Relaxed structures from a DFT study of the N vacancy at the threading screw (c-type) dislocation in AlN (P63mc)

They can include metastable forms and reference structures, such as a clean host or a free molecule. Learned potentials proposed many of the starting structures, and made any amorphous part.

The defect in the dipole's cell (Al336N335, charge +3), relaxed in r2SCAN:
671
Lattice="17.0646 -18.8737 2.4891 20.2065 18.8737 -2.4891 0 0 9.9566" pbc="T T T"
N 26.638 11.687 -1.411
N 17.354 11.702 -1.322
N 15.757 14.416 -1.303
N 20.444 11.704 -1.193
N 23.544 11.699 -1.227
N 18.863 14.429 -1.064
Al 14.224 9.879 -1.029
N 21.987 14.409 -1.029
Al 26.669 9.889 -0.867
Al 15.801 7.217 -0.83
Al 17.346 9.884 -0.767
Al 15.774 12.546 -0.83
N 20.427 17.109 -0.76
Al 18.9 7.189 -0.651
Al 25.11 7.202 -0.744
Al 23.559 9.892 -0.685
Al 25.116 12.583 -0.666
Al 17.349 4.501 -0.565
Al 22.007 7.193 -0.623
Al 20.452 9.888 -0.649
Al 18.892 12.588 -0.606
Al 22.006 12.585 -0.56
Al 20.451 4.499 -0.474
Al 23.56 4.501 -0.525
Al 17.316 15.293 -0.46
Al 20.448 15.274 -0.358
Al 22 1.813 -0.236
N 34.307 1.773 -0.178
N 4.908 4.51 -0.099
Al 1.792 0.886 0.119
Al 4.893 0.886 0.104
N 7.978 4.616 0.096
Al 29.299 -1.336 0.25
Al 14.117 -0.921 0.195
Al 35.933 0.876 0.195
N 31.018 1.687 0.199
N 9.334 2.074 0.171
Al 26.459 -0.893 0.27
Al 7.938 0.93 0.251
N 32.806 4.483 0.25
Al 32.722 0.88 0.354
N 9.599 7.211 0.396
Al 15.767 -3.576 0.491
Al 25.054 -3.594 0.5
Al 6.453 3.598 0.486
N 11.157 9.904 0.536
N 11.062 -4.495 0.603
N 11.16 4.505 0.582
N 29.718 -4.465 0.672
Al 11.067 1.498 0.669
N 29.693 4.502 0.686
Al 12.664 -3.522 0.825
Al 7.978 6.348 0.806
N 12.711 7.208 0.752
Al 26.581 -6.358 0.889
Al 31.282 3.564 0.94
Al 9.449 3.77 0.88
N 28.186 7.194 0.888
N 14.256 9.911 0.872
Al 28 -3.73 0.964
N 12.878 1.96 1.032
N 26.63 9.88 1.032
N 7.97 -4.48 1.061
N 26.63 4.489 1.131
N 14.286 4.553 1.088
N 15.819 7.213 1.07
N 17.359 9.904 1.131
N 15.803 12.616 1.061
Al 11.129 -6.275 1.184
N 9.554 -1.729 1.227
Al 11.118 6.299 1.161
N 18.905 7.183 1.248
N 25.085 7.189 1.153
N 23.54 9.898 1.215
N 25.085 12.599 1.235
Al 9.571 -8.979 1.328
Al 29.705 -6.327 1.261
N 28.195 1.77 1.314
N 17.353 4.473 1.335
Al 29.778 6.304 1.293
N 21.999 7.183 1.279
Al 12.671 8.99 1.311
N 20.449 9.897 1.251
N 18.899 12.615 1.292
N 21.992 12.606 1.339
N 4.89 -4.471 1.357
N 20.452 4.47 1.428
N 23.554 4.47 1.377
N 17.355 15.34 1.428
Al 9.561 -3.611 1.515
N 6.419 -1.77 1.536
Al 28.221 8.994 1.474
Al 14.223 11.68 1.472
N 20.444 15.309 1.539
Al 8.014 -6.292 1.558
Al 31.199 -3.768 1.636
N 15.778 1.747 1.57
N 25.109 1.758 1.555
Al 12.707 3.678 1.552
Al 28.218 3.672 1.622
Al 14.238 6.338 1.568
Al 26.66 6.314 1.647
Al 15.789 8.997 1.618
N 3.335 -1.767 1.687
N 34.312 -1.706 1.702
N 18.893 1.766 1.66
N 22.009 1.765 1.668
Al 25.105 8.989 1.723
Al 26.652 11.659 1.672
Al 29.756 0.862 1.787
Al 17.338 6.29 1.807
Al 18.898 8.981 1.8
Al 22.004 8.986 1.837
Al 17.35 11.673 1.754
Al 15.815 14.353 1.753
Al 6.465 -3.604 1.924
N 29.891 -1.028 1.887
Al 15.777 3.602 1.906
Al 20.448 6.288 1.908
Al 23.556 6.293 1.86
Al 20.453 11.68 1.882
Al 23.556 11.684 1.851
N 17.313 -0.93 1.983
N 20.448 -0.924 1.972
N 23.583 -0.927 2.009
N 1.786 0.925 2.019
N 4.893 0.932 2.008
Al 25.112 3.607 1.957
Al 18.905 14.371 2.01
Al 22.008 14.376 2.049
Al 3.355 -3.599 2.092
N 14.1 -0.976 2.114
N 26.718 -0.924 2.146
N 7.943 0.945 2.116
N 35.936 0.936 2.094
Al 18.888 3.597 2.067
Al 22 3.599 2.082
Al 7.881 -0.883 2.225
Al 10.671 -0.712 2.203
Al 14.143 0.944 2.18
Al 26.61 0.912 2.245
N 18.881 -3.609 2.252
N 22.005 -3.606 2.265
Al 4.893 -0.908 2.349
Al 17.322 0.909 2.327
N 32.789 1.048 2.279
Al 20.468 17.065 2.324
N 18.856 -14.377 2.353
N 20.436 -6.289 2.434
N 15.756 -3.616 2.386
N 25.132 -3.599 2.404
Al 1.805 -0.905 2.405
Al 35.995 -0.894 2.436
Al 20.44 0.91 2.359
Al 23.55 0.915 2.352
N 10.979 1.006 2.435
N 6.469 3.624 2.391
N 15.728 -14.382 2.46
N 17.31 -11.686 2.529
N 20.423 -11.675 2.491
N 18.874 -8.985 2.522
N 17.32 -6.297 2.491
N 23.557 -6.287 2.528
N 23.523 -11.64 2.605
N 15.763 -9 2.64
N 21.984 -8.97 2.551
Al 33.099 -0.685 2.63
N 14.19 -11.683 2.713
N 25.107 -8.979 2.731
N 14.207 -6.335 2.693
N 12.636 -3.678 2.729
Al 15.745 -1.766 2.722
Al 18.877 -1.779 2.656
Al 21.999 -1.779 2.669
Al 3.357 1.787 2.694
N 9.553 3.7 2.739
N 8.023 6.329 2.704
N 26.668 -6.279 2.788
N 28.225 -3.554 2.845
Al 25.137 -1.77 2.782
Al 6.435 1.788 2.781
N 31.295 3.712 2.825
Al 17.313 -15.289 2.908
Al 20.419 -15.291 2.871
N 12.639 -8.988 2.896
Al 20.434 -4.473 2.904
Al 34.464 1.863 2.871
Al 18.876 -12.59 3.047
N 11.074 -11.679 3.015
Al 17.33 -4.474 2.962
Al 23.543 -4.471 2.984
Al 28.424 -1.687 2.988
Al 9.493 1.852 3.046
Al 4.909 4.489 2.976
Al 14.201 -15.283 3.09
Al 21.97 -12.583 3.085
Al 20.427 -9.881 3.11
Al 18.882 -7.178 3.069
Al 21.977 -7.17 3.092
N 11.081 -6.297 3.085
N 11.16 6.28 3.061
Al 15.773 -12.584 3.158
Al 17.333 -9.889 3.153
Al 23.514 -9.865 3.22
N 9.531 -8.986 3.226
Al 15.789 -7.198 3.196
N 29.783 -6.242 3.154
Al 14.242 -4.532 3.175
Al 7.976 4.522 3.227
N 29.742 6.315 3.194
N 12.711 8.973 3.211
Al 14.228 -9.881 3.337
Al 25.073 -7.184 3.269
Al 26.619 -4.469 3.276
Al 12.726 -1.954 3.314
Al 32.899 4.571 3.305
Al 12.666 -12.576 3.407
N 9.418 -3.719 3.384
Al 31.428 2.004 3.413
N 12.675 3.526 3.449
N 28.191 8.995 3.374
N 14.272 11.666 3.37
Al 26.629 -9.88 3.468
Al 12.678 -7.191 3.483
N 7.952 -6.325 3.458
N 31.321 -3.436 3.487
N 28.137 3.706 3.478
N 14.254 6.273 3.462
N 26.624 6.315 3.546
Al 9.562 7.184 3.466
N 15.814 8.974 3.516
Al 11.122 -9.881 3.635
Al 28.179 -7.187 3.574
N 29.73 1.182 3.645
N 25.085 8.991 3.623
Al 11.116 9.866 3.615
N 17.381 11.661 3.649
N 26.631 11.675 3.573
N 15.872 14.327 3.628
Al 11.099 -4.504 3.669
Al 11.075 4.492 3.68
N 17.356 6.267 3.706
N 18.913 8.97 3.699
N 22.001 8.982 3.738
Al 9.566 -7.197 3.843
Al 29.699 -4.484 3.759
N 6.42 -3.572 3.833
N 10.96 -1.369 3.799
N 15.795 3.563 3.796
Al 29.781 4.552 3.786
N 20.454 6.269 3.807
N 23.546 6.272 3.761
Al 12.663 7.177 3.842
N 20.457 11.69 3.783
N 23.546 11.7 3.752
N 25.1 3.567 3.861
N 18.909 14.394 3.91
N 3.33 -3.569 3.991
N 18.898 3.571 3.964
N 22.001 3.569 3.98
Al 28.218 7.217 3.961
Al 14.228 9.856 3.955
N 22.002 14.406 3.95
N 7.896 -0.863 4.073
N 14.135 0.868 4.094
N 26.605 0.864 4.103
Al 14.202 4.48 4.142
Al 15.781 7.177 4.148
Al 26.661 9.885 4.115
Al 15.813 12.508 4.148
Al 7.965 -4.587 4.178
Al 9.284 -2.048 4.207
N 4.872 -0.875 4.249
N 17.322 0.877 4.22
N 23.558 0.882 4.249
Al 12.466 1.761 4.248
Al 28.06 1.982 4.16
Al 26.636 4.574 4.242
Al 25.099 7.214 4.236
Al 17.35 9.856 4.212
N 20.46 17.105 4.224
N 1.787 -0.875 4.303
N 35.956 -0.869 4.328
N 20.448 0.881 4.256
Al 18.893 7.176 4.326
Al 20.453 9.878 4.329
Al 23.556 9.895 4.294
Al 25.117 12.587 4.313
Al 4.901 -4.5 4.436
N 32.846 -0.82 4.418
Al 17.321 4.486 4.411
Al 22.001 7.189 4.357
Al 18.908 12.562 4.373
Al 22.01 12.583 4.419
Al 20.443 4.492 4.504
Al 23.554 4.499 4.453
Al 17.363 15.228 4.525
Al 31.352 -1.898 4.593
N 15.814 -1.821 4.617
N 18.911 -1.807 4.554
N 22.041 -1.804 4.566
N 3.376 1.812 4.594
Al 15.716 1.799 4.59
Al 20.464 15.269 4.621
Al 6.432 -1.805 4.673
N 25.223 -1.802 4.677
N 6.512 1.81 4.682
Al 18.873 1.804 4.729
Al 21.995 1.808 4.748
Al 25.108 1.815 4.682
N 17.307 -15.256 4.808
N 20.42 -15.26 4.771
N 20.459 -4.49 4.805
Al 3.352 -1.807 4.774
Al 34.454 -1.829 4.815
N 34.48 1.853 4.756
N 18.875 -12.573 4.947
N 17.34 -4.501 4.862
N 23.596 -4.485 4.889
N 9.694 1.857 4.902
N 4.935 4.5 4.878
N 14.201 -15.213 4.983
N 21.984 -12.567 4.985
N 20.438 -9.877 5.01
N 18.89 -7.186 4.969
N 22.005 -7.177 4.992
Al 20.46 -0.882 5.044
N 15.763 -12.557 5.056
N 17.331 -9.886 5.052
N 23.545 -9.869 5.118
N 15.79 -7.22 5.095
N 14.269 -4.608 5.071
N 12.914 -2.068 5.146
N 28.686 -1.689 5.064
Al 17.357 -0.882 5.054
Al 23.589 -0.876 5.065
Al 26.795 -0.866 5.132
Al 1.834 0.89 5.101
Al 4.938 0.883 5.092
N 8.055 4.513 5.117
Al 17.331 -17.076 5.223
N 14.21 -9.868 5.236
N 25.12 -7.19 5.164
N 26.727 -4.485 5.158
Al 14.311 -0.926 5.22
Al 8.127 0.923 5.182
Al 36.026 0.902 5.178
N 31.605 2.128 5.206
N 32.911 4.624 5.206
N 12.653 -12.524 5.297
Al 18.896 -3.574 5.33
Al 22.005 -3.574 5.34
Al 18.881 -14.383 5.43
N 26.667 -9.888 5.365
N 12.648 -7.196 5.385
Al 32.994 1.018 5.427
N 9.608 7.186 5.364
Al 15.792 -14.357 5.54
N 11.091 -9.875 5.534
N 28.236 -7.206 5.468
Al 20.438 -6.27 5.511
Al 15.796 -3.59 5.451
Al 25.117 -3.571 5.505
Al 6.478 3.579 5.48
N 11.149 9.86 5.513
Al 17.34 -11.678 5.608
Al 20.429 -11.68 5.569
Al 18.886 -8.975 5.599
Al 21.977 -8.971 5.63
Al 17.343 -6.278 5.564
Al 23.539 -6.275 5.607
N 11.085 -4.493 5.568
N 29.845 -4.547 5.624
Al 11.183 -1.494 5.649
Al 29.939 1.442 5.583
N 11.18 4.497 5.573
Al 23.513 -11.67 5.691
Al 15.798 -8.989 5.72
N 9.534 -7.191 5.744
N 29.765 4.522 5.687
N 12.707 7.183 5.739
Al 14.241 -11.652 5.788
Al 25.078 -8.991 5.805
Al 14.269 -6.338 5.786
Al 26.637 -6.304 5.85
Al 9.58 3.525 5.801
Al 8.014 6.287 5.776
Al 12.8 -3.763 5.858
Al 28.243 -3.601 5.855
N 28.191 7.212 5.862
N 14.259 9.872 5.853
Al 12.68 -8.978 5.974
N 9.369 -1.952 6.019
N 28.143 1.924 6.001
Al 31.45 3.777 6.011
N 14.274 4.482 6.025
N 15.814 7.184 6.044
N 26.642 9.905 6.015
N 15.834 12.532 6.047
Al 11.129 -11.653 6.1
Al 11.128 -6.289 6.149
N 7.959 -4.544 6.082
N 26.637 4.535 6.141
N 25.088 7.205 6.136
N 17.369 9.873 6.111
N 12.688 1.735 6.189
Al 11.113 6.273 6.151
N 18.909 7.176 6.227
N 20.454 9.894 6.231
N 23.544 9.906 6.194
N 25.096 12.613 6.212
Al 9.573 -8.977 6.304
Al 29.727 -6.35 6.255
N 4.892 -4.465 6.336
N 17.354 4.474 6.314
Al 29.783 6.328 6.269
N 22.003 7.183 6.258
Al 12.669 8.966 6.29
N 18.906 12.598 6.274
N 21.998 12.608 6.319
N 20.458 4.471 6.405
N 23.562 4.468 6.354
Al 14.224 11.642 6.436
N 17.328 15.273 6.422
Al 9.541 -3.67 6.54
N 31.409 -1.931 6.479
N 15.825 1.774 6.494
Al 12.684 3.612 6.48
Al 14.232 6.288 6.522
Al 28.228 9.009 6.453
N 20.438 15.303 6.52
Al 8.009 -6.331 6.56
Al 31.325 -3.844 6.581
N 6.471 -1.741 6.57
N 25.161 1.745 6.582
N 18.908 1.77 6.63
N 22.021 1.769 6.648
Al 28.219 3.652 6.558
Al 26.666 6.338 6.636
Al 15.789 8.973 6.591
N 3.357 -1.763 6.675
N 34.466 -1.791 6.686
Al 29.785 -0.955 6.701
Al 25.112 9.005 6.703
Al 17.361 11.641 6.733
Al 26.674 11.695 6.65
Al 17.341 6.287 6.785
Al 23.563 6.295 6.836
Al 18.905 8.971 6.779
Al 22.009 8.988 6.815
Al 23.566 11.693 6.829
Al 15.801 14.263 6.75
Al 6.473 -3.598 6.904
N 20.459 -0.922 6.944
Al 15.783 3.605 6.883
Al 25.128 3.608 6.933
Al 20.453 6.287 6.886
Al 20.459 11.678 6.862
N 26.77 -0.997 7.045
N 17.353 -0.929 6.959
N 23.574 -0.926 6.959
N 1.817 0.925 7.001
N 4.938 0.934 6.988
Al 18.895 3.599 7.04
Al 18.896 14.363 6.988
Al 22.011 14.38 7.026
N 17.335 -17.055 7.119
Al 3.364 -3.596 7.076
N 14.305 -0.939 7.085
N 35.992 0.923 7.078
N 8.148 0.981 7.103
Al 22.007 3.6 7.06
N 18.893 -3.608 7.231
N 22.007 -3.609 7.24
Al 8.11 -0.94 7.173
Al 11.576 0.722 7.175
N 30.132 0.704 7.186
Al 14.366 0.887 7.191
Al 26.783 0.946 7.161
N 18.882 -14.37 7.331
Al 4.931 -0.904 7.333
Al 33.014 -0.863 7.331
Al 17.358 0.911 7.3
Al 20.453 0.911 7.333
Al 23.569 0.914 7.314
N 32.979 0.934 7.279
Al 20.439 17.062 7.295
N 15.778 -14.347 7.438
N 20.44 -6.293 7.411
N 15.778 -3.618 7.358
N 25.122 -3.62 7.401
N 11.271 -0.993 7.41
Al 1.822 -0.905 7.388
Al 36.01 -0.91 7.429
N 6.49 3.62 7.376
N 17.328 -11.673 7.508
N 20.437 -11.679 7.47
N 18.882 -8.984 7.5
N 21.99 -8.984 7.53
N 17.329 -6.297 7.466
N 23.552 -6.301 7.506
N 23.544 -11.68 7.587
N 15.775 -8.985 7.62
Al 18.895 -1.779 7.636
Al 21.991 -1.78 7.64
N 14.223 -11.636 7.689
N 25.098 -9.015 7.701
N 26.64 -6.375 7.737
N 14.224 -6.319 7.687
N 28.18 -3.787 7.714
N 12.694 -3.691 7.718
Al 15.814 -1.782 7.743
Al 25.072 -1.768 7.712
Al 3.382 1.787 7.67
Al 6.506 1.771 7.717
N 9.608 3.683 7.707
N 8.034 6.337 7.668
Al 20.441 -15.29 7.85
Al 17.344 -15.278 7.889
N 12.646 -8.973 7.874
Al 17.34 -4.479 7.938
Al 20.435 -4.477 7.883
Al 34.485 1.809 7.88
N 31.31 3.57 7.889
Al 18.887 -12.586 8.026
N 11.092 -11.651 8.002
Al 18.885 -7.179 8.048
Al 23.524 -4.485 7.969
Al 12.753 -1.845 8.02
Al 4.919 4.481 7.958
Al 14.256 -15.233 8.063
Al 15.791 -12.562 8.136
Al 21.98 -12.595 8.066
Al 17.34 -9.881 8.133
Al 20.43 -9.886 8.089
Al 21.974 -7.183 8.07
N 11.085 -6.269 8.05
Al 31.29 1.696 8.12
N 11.163 6.301 8.053
Al 23.516 -9.897 8.196
N 9.536 -8.962 8.205
Al 15.8 -7.189 8.184
Al 25.051 -7.23 8.242
N 29.75 -6.348 8.153
Al 26.572 -4.6 8.213
Al 14.27 -4.514 8.203
Al 27.898 -2.062 8.194
Al 8.004 4.535 8.157
N 29.738 6.265 8.168
N 12.71 8.989 8.189
Al 14.24 -9.855 8.32
Al 9.521 1.958 8.294
Al 32.895 4.491 8.32
N 14.249 11.695 8.338
Al 12.71 -12.507 8.396
Al 26.621 -9.911 8.444
N 31.346 -3.875 8.442
N 9.569 -3.515 8.439
N 12.827 3.726 8.35
N 14.293 6.332 8.423
N 28.195 8.981 8.353
Al 12.681 -7.176 8.456
N 7.991 -6.264 8.455
N 29.641 -1.454 8.487
N 28.183 3.515 8.481
N 26.646 6.283 8.533
Al 9.563 7.188 8.451
N 15.816 9.005 8.492
Al 11.126 -9.86 8.617
Al 28.151 -7.243 8.558
Al 31.302 -2.085 8.557
Al 11.147 4.506 8.639
N 25.093 8.986 8.601
Al 11.112 9.866 8.595
Al 29.658 -4.588 8.718
Al 11.17 -4.485 8.666
N 17.365 6.283 8.687
N 23.552 6.272 8.736
N 18.909 8.986 8.68
N 22 8.986 8.716
Al 9.582 -7.175 8.835
N 6.448 -3.556 8.795
N 11.284 1.38 8.772
N 15.825 3.579 8.792
N 25.102 3.563 8.831
Al 29.79 4.487 8.754
N 20.458 6.276 8.786
Al 12.679 7.196 8.808
N 18.914 3.575 8.94
Al 28.229 7.2 8.947
N 3.342 -3.567 8.974
N 14.347 0.871 9.038
N 22.007 3.574 8.959
Al 8.044 -4.477 9.136
N 8.109 -0.86 9.089
N 26.691 0.83 9.098
Al 14.283 4.59 9.14
Al 9.781 -1.759 9.245
N 32.673 -1.047 9.243
N 4.916 -0.873 9.226
N 17.372 0.878 9.199
N 20.458 0.881 9.232
N 23.554 0.874 9.211
Al 12.962 2.054 9.176
Al 26.659 4.524 9.199
N 1.777 -0.882 9.287
N 35.894 -0.9 9.326
Al 4.926 -4.486 9.412
Al 28.119 1.915 9.43
N 18.867 -1.807 9.538
N 21.97 -1.81 9.542
Al 6.53 -1.796 9.589
N 15.73 -1.806 9.645
N 25.011 -1.815 9.61
N 3.334 1.81 9.569
N 6.431 1.827 9.613
Al 15.818 1.807 9.63
Al 25.107 1.813 9.609
N 20.433 -15.26 9.75
Al 3.37 -1.802 9.743
Al 34.324 -1.842 9.733
Al 18.901 1.809 9.715
N 17.318 -15.26 9.79
N 17.308 -4.496 9.841
N 20.43 -4.495 9.783
N 18.874 -12.573 9.927
N 18.873 -7.187 9.949
N 23.539 -4.509 9.866
N 12.542 -1.851 9.879
N 14.211 -15.254 9.966
N 15.759 -12.567 10.037
N 21.986 -12.575 9.966
N 17.319 -9.882 10.033
N 20.43 -9.881 9.989
N 21.985 -7.188 9.97
N 27.735 -2.139 10.013
Al 17.309 -0.879 10.045
Al 20.415 -0.881 10.027
N 23.533 -9.882 10.094
N 15.76 -7.196 10.081
N 25.08 -7.235 10.142
N 26.595 -4.634 10.112
N 14.186 -4.511 10.094
Al 23.481 -0.871 10.059
Al 17.347 -17.082 10.204
N 14.199 -9.88 10.22
N 12.645 -12.581 10.297
N 26.661 -9.89 10.346
Al 18.871 -3.575 10.309
Al 21.969 -3.578 10.322
Al 18.886 -14.386 10.409
N 12.631 -7.193 10.355
Al 15.788 -14.372 10.515
Al 20.428 -11.684 10.548
N 11.086 -9.891 10.516
N 28.207 -7.21 10.462
Al 17.326 -6.274 10.548
Al 20.423 -6.274 10.491
Al 17.333 -11.68 10.586
Al 18.878 -8.977 10.579
Al 21.97 -8.977 10.607
Al 23.517 -6.289 10.584
Al 23.515 -11.676 10.662
Al 15.782 -8.981 10.7
N 9.537 -7.188 10.731
Al 14.231 -11.674 10.773
Al 25.062 -9.01 10.787
Al 14.225 -6.287 10.759
Al 12.673 -8.977 10.953
Al 11.121 -11.679 11.075
N 17.267 -17.074 12.106
